Relaxed structures: TaNb9

Films of TaNb9 with (110) faces were cut to different thicknesses. Each has the bulk's composition, and bare surfaces. The in-plane lattice was held at the bulk's, and all atoms relaxed.

The (110) surface of TaNb9 (P4/mmm), 4.6 Å film, relaxed in r2SCAN:
20
Lattice="16.4747 0 0 0 4.674 0 0 0 15.3114" pbc="T T F"
Nb 1.683 0 6.512
Nb 14.792 0 6.512
Nb 6.573 2.337 6.532
Nb 9.901 2.337 6.532
Nb 4.971 0 6.612
Nb 11.504 0 6.612
Nb 3.264 2.337 6.606
Nb 13.21 2.337 6.606
Nb 8.237 0 6.653
Ta 0 2.337 6.706
Ta 0 0 8.606
Nb 3.264 0 8.705
Nb 13.21 0 8.705
Nb 4.971 2.337 8.699
Nb 8.237 2.337 8.659
Nb 11.504 2.337 8.699
Nb 6.573 0 8.779
Nb 9.901 0 8.779
Nb 1.683 2.337 8.8
Nb 14.792 2.337 8.8

The (110) surface of TaNb9 (P4/mmm), 4.6 Å film, relaxed in PBEsol:
20
Lattice="16.3593 0 0 0 4.6228 0 0 0 15.3114" pbc="T T F"
Nb 1.668 0 6.525
Nb 14.692 0 6.525
Nb 4.928 0 6.613
Nb 8.18 0 6.645
Nb 11.431 0 6.613
Nb 3.245 2.311 6.606
Nb 6.529 2.311 6.551
Nb 9.83 2.311 6.551
Nb 13.114 2.311 6.606
Ta 0 2.311 6.69
Ta 0 0 8.622
Nb 3.245 0 8.705
Nb 13.114 0 8.705
Nb 4.928 2.311 8.699
Nb 8.18 2.311 8.666
Nb 11.431 2.311 8.699
Nb 6.529 0 8.76
Nb 9.83 0 8.76
Nb 1.668 2.311 8.787
Nb 14.692 2.311 8.787

The (110) surface of TaNb9 (P4/mmm), 6.9 Å film, relaxed in r2SCAN:
30
Lattice="16.4747 0 0 0 4.674 0 0 0 17.6227" pbc="T T F"
Nb 1.667 0 6.506
Nb 4.955 0 6.547
Nb 8.237 0 6.545
Nb 11.519 0 6.547
Nb 14.808 0 6.506
Nb 3.258 2.337 6.532
Nb 6.579 2.337 6.54
Nb 9.896 2.337 6.54
Nb 13.217 2.337 6.532
Ta 0 2.337 6.618
Ta 0 0 8.811
Nb 3.288 0 8.811
Nb 6.596 0 8.811
Nb 9.879 0 8.811
Nb 13.187 0 8.811
Nb 1.663 2.337 8.811
Nb 4.934 2.337 8.811
Nb 8.237 2.337 8.811
Nb 11.541 2.337 8.811
Nb 14.812 2.337 8.811
Ta 0 2.337 11.004
Nb 1.667 0 11.116
Nb 4.955 0 11.075
Nb 8.237 0 11.078
Nb 11.519 0 11.075
Nb 14.808 0 11.116
Nb 3.258 2.337 11.091
Nb 6.579 2.337 11.082
Nb 9.896 2.337 11.082
Nb 13.217 2.337 11.091

The (110) surface of TaNb9 (P4/mmm), 6.9 Å film, relaxed in PBEsol:
30
Lattice="16.3593 0 0 0 4.6228 0 0 0 17.6227" pbc="T T F"
Nb 1.654 0 6.526
Nb 14.705 0 6.526
Nb 3.245 2.311 6.547
Nb 13.114 2.311 6.547
Nb 4.921 0 6.563
Nb 8.18 0 6.563
Nb 11.438 0 6.563
Ta 0 2.311 6.615
Nb 6.533 2.311 6.553
Nb 9.826 2.311 6.553
Ta 0 0 8.811
Nb 3.265 0 8.811
Nb 6.548 0 8.811
Nb 9.812 0 8.811
Nb 13.094 0 8.811
Nb 1.651 2.311 8.811
Nb 4.903 2.311 8.811
Nb 8.18 2.311 8.811
Nb 11.456 2.311 8.811
Nb 14.708 2.311 8.811
Ta 0 2.311 11.008
Nb 1.654 0 11.096
Nb 4.921 0 11.06
Nb 8.18 0 11.059
Nb 11.438 0 11.06
Nb 14.705 0 11.096
Nb 3.245 2.311 11.076
Nb 6.533 2.311 11.07
Nb 9.826 2.311 11.07
Nb 13.114 2.311 11.076

The (110) surface of TaNb9 (P4/mmm), 9.2 Å film, relaxed in r2SCAN:
40
Lattice="16.4747 0 0 0 4.674 0 0 0 19.9341" pbc="T T F"
Nb 1.656 0 6.54
Nb 14.819 0 6.54
Nb 3.275 2.337 6.547
Nb 13.2 2.337 6.547
Nb 4.939 0 6.573
Nb 8.237 0 6.572
Nb 11.535 0 6.573
Ta 0 2.337 6.635
Nb 6.583 2.337 6.569
Nb 9.892 2.337 6.569
Ta 0 0 8.797
Nb 3.292 0 8.781
Nb 6.593 0 8.785
Nb 9.881 0 8.785
Nb 13.183 0 8.781
Nb 1.667 2.337 8.794
Nb 4.941 2.337 8.786
Nb 8.237 2.337 8.779
Nb 11.534 2.337 8.786
Nb 14.808 2.337 8.794
Nb 1.667 0 11.14
Nb 4.941 0 11.148
Nb 11.534 0 11.148
Nb 14.808 0 11.14
Ta 0 2.337 11.137
Nb 6.593 2.337 11.149
Nb 9.881 2.337 11.149
Nb 8.237 0 11.155
Nb 3.292 2.337 11.153
Nb 13.183 2.337 11.153
Ta 0 0 13.299
Nb 3.275 0 13.388
Nb 6.583 0 13.366
Nb 9.892 0 13.366
Nb 13.2 0 13.388
Nb 1.656 2.337 13.394
Nb 4.939 2.337 13.361
Nb 8.237 2.337 13.362
Nb 11.535 2.337 13.361
Nb 14.819 2.337 13.394

The (110) surface of TaNb9 (P4/mmm), 9.2 Å film, relaxed in PBEsol:
40
Lattice="16.3593 0 0 0 4.6228 0 0 0 19.9341" pbc="T T F"
Nb 1.647 0 6.566
Nb 4.908 0 6.59
Nb 8.18 0 6.59
Nb 11.451 0 6.59
Nb 14.713 0 6.566
Ta 0 2.311 6.642
Nb 3.258 2.311 6.57
Nb 6.54 2.311 6.587
Nb 9.82 2.311 6.587
Nb 13.101 2.311 6.57
Ta 0 0 8.804
Nb 3.271 0 8.789
Nb 6.547 0 8.793
Nb 9.812 0 8.793
Nb 13.089 0 8.789
Nb 1.654 2.311 8.8
Nb 4.909 2.311 8.792
Nb 8.18 2.311 8.788
Nb 11.45 2.311 8.792
Nb 14.705 2.311 8.8
Nb 1.654 0 11.134
Nb 4.909 0 11.142
Nb 8.18 0 11.146
Nb 11.45 0 11.142
Nb 14.705 0 11.134
Ta 0 2.311 11.13
Nb 3.271 2.311 11.145
Nb 6.547 2.311 11.142
Nb 9.812 2.311 11.142
Nb 13.089 2.311 11.145
Ta 0 0 13.292
Nb 6.54 0 13.348
Nb 9.82 0 13.348
Nb 4.908 2.311 13.344
Nb 8.18 2.311 13.344
Nb 11.451 2.311 13.344
Nb 3.258 0 13.364
Nb 13.101 0 13.364
Nb 1.647 2.311 13.369
Nb 14.713 2.311 13.369
